Relaxed structures: P42/nmc HfO2(001) on R-3c TeO3(01-12)

2 cells of HfO2(001) on 1 of TeO3(01-12), with [1-10] along [2-1-10]; the film is strained by +2.8% and −3.1% in the plane and +0.5% along its normal. The learned potential PET-MAD placed the film on the substrate, for up to three pairs of terminations. DFT then relaxed up to 6 Å on each side of the interface, with the rest of the substrate held and the rest of the film rigid, and the same atoms of each slab alone.

The interface (14 Hf, 64 O and 12 Te atoms), relaxed in r2SCAN+rVV10:
90
Lattice="4.883 0 0 0 5.1811 0 0 0 53.76" pbc="T T F"
O 1.808 4.127 7.179
O 3.468 2.418 8.35
O 4.136 5.045 8.452
Te 2.454 4.055 8.854
Te 4.869 1.45 9.202
O 1.648 0.573 9.488
O 0.911 3.06 9.583
O 3.135 3.898 10.72
O 4.087 1.294 10.886
O 0.856 4.711 12.045
O 1.568 2.102 12.062
Te 0.004 1.151 12.635
Te 2.444 3.747 12.556
O 3.319 0.186 13.11
O 4.005 2.777 13.11
O 0.686 1.013 14.385
O 1.755 3.604 14.385
O 3.319 1.84 15.661
O 4.005 4.431 15.661
Te 0 0.869 16.159
Te 2.442 3.459 16.159
O 0.877 2.487 16.658
O 1.564 5.078 16.658
O 4.196 0.724 17.933
O 3.128 3.314 17.933
O 1.564 1.551 19.209
O 0.877 4.141 19.209
Te 0 0.579 19.707
Te 2.442 3.17 19.707
O 4.005 2.198 20.206
O 3.319 4.788 20.206
O 0.686 0.434 21.481
O 1.755 3.025 21.481
O 3.319 1.261 22.757
O 4.005 3.852 22.757
Te 4.882 0.291 23.256
Te 2.442 2.881 23.27
O 0.864 1.92 23.757
O 1.575 4.517 23.752
O 4.162 0.157 25.038
O 3.146 2.745 25.054
O 1.591 0.934 26.223
O 0.869 3.527 26.177
Te 2.392 2.544 26.82
Te 0.031 5.114 26.774
O 4.037 1.595 27.35
O 3.339 4.135 27.388
O 0.738 5.071 28.499
O 1.642 2.569 28.563
O 3.187 0.646 29.653
Hf 0.061 1.494 29.735
Hf 2.245 4.188 30.001
O 3.931 3.126 30.293
O 0.698 0.092 31.075
O 1.233 2.569 31.326
O 2.947 4.716 31.928
Hf 4.602 3.672 32.328
Hf 1.883 1.061 32.703
O 3.419 2.338 33.296
O 0.515 5.009 33.655
O 0.878 2.438 34.118
O 2.913 0.129 34.327
Hf 4.211 1.383 35.199
Hf 1.77 3.974 35.199
O 0.552 0.09 36.229
O 2.993 2.681 36.229
O 2.993 0.091 36.759
O 0.552 2.681 36.759
Hf 1.77 1.384 37.789
Hf 4.211 3.974 37.789
O 0.552 0.086 38.819
O 2.993 2.677 38.819
O 2.993 0.087 39.349
O 0.551 2.678 39.349
Hf 4.211 1.383 40.379
Hf 1.77 3.974 40.379
O 0.561 0.1 41.385
O 3.003 2.69 41.385
O 3.002 0.095 42.005
O 0.56 2.686 42.005
Hf 1.764 1.376 42.999
Hf 4.206 3.967 42.999
O 0.561 0.068 43.968
O 3.002 2.658 43.968
O 3.004 0.062 44.717
O 0.562 2.653 44.717
Hf 4.22 1.361 45.648
Hf 1.778 3.951 45.648
O 0.56 0.066 46.591
O 3.001 2.657 46.591

The strained slab of P42/nmc HfO2(001) alone (14 Hf and 28 O atoms), relaxed in r2SCAN+rVV10:
42
Lattice="4.883 0 0 0 5.1811 0 0 0 30.72" pbc="T T F"
O 3.319 0.556 6.553
O 0.879 3.145 6.552
Hf 4.582 1.861 7.475
Hf 2.139 4.452 7.476
O 0.787 0.43 8.388
O 3.233 3.024 8.384
O 3.14 0.258 9.231
O 0.702 2.849 9.23
Hf 1.748 1.385 10.186
Hf 4.191 3.977 10.181
O 0.568 0.078 11.167
O 3.013 2.672 11.164
O 3.003 0.068 11.79
O 0.567 2.653 11.79
Hf 4.207 1.379 12.792
Hf 1.766 3.97 12.792
O 0.548 0.086 13.822
O 2.99 2.677 13.822
O 2.99 0.087 14.353
O 0.548 2.677 14.353
Hf 1.766 1.38 15.383
Hf 4.207 3.97 15.383
O 0.548 0.082 16.412
O 2.989 2.673 16.412
O 2.989 0.083 16.942
O 0.548 2.674 16.942
Hf 4.207 1.379 17.973
Hf 1.766 3.97 17.973
O 0.558 0.096 18.978
O 2.999 2.686 18.978
O 2.998 0.091 19.599
O 0.556 2.682 19.599
Hf 1.76 1.372 20.592
Hf 4.202 3.963 20.592
O 0.557 0.064 21.562
O 2.998 2.654 21.562
O 3 0.058 22.31
O 0.558 2.649 22.31
Hf 4.216 1.357 23.241
Hf 1.774 3.947 23.241
O 0.556 0.062 24.184
O 2.997 2.653 24.184
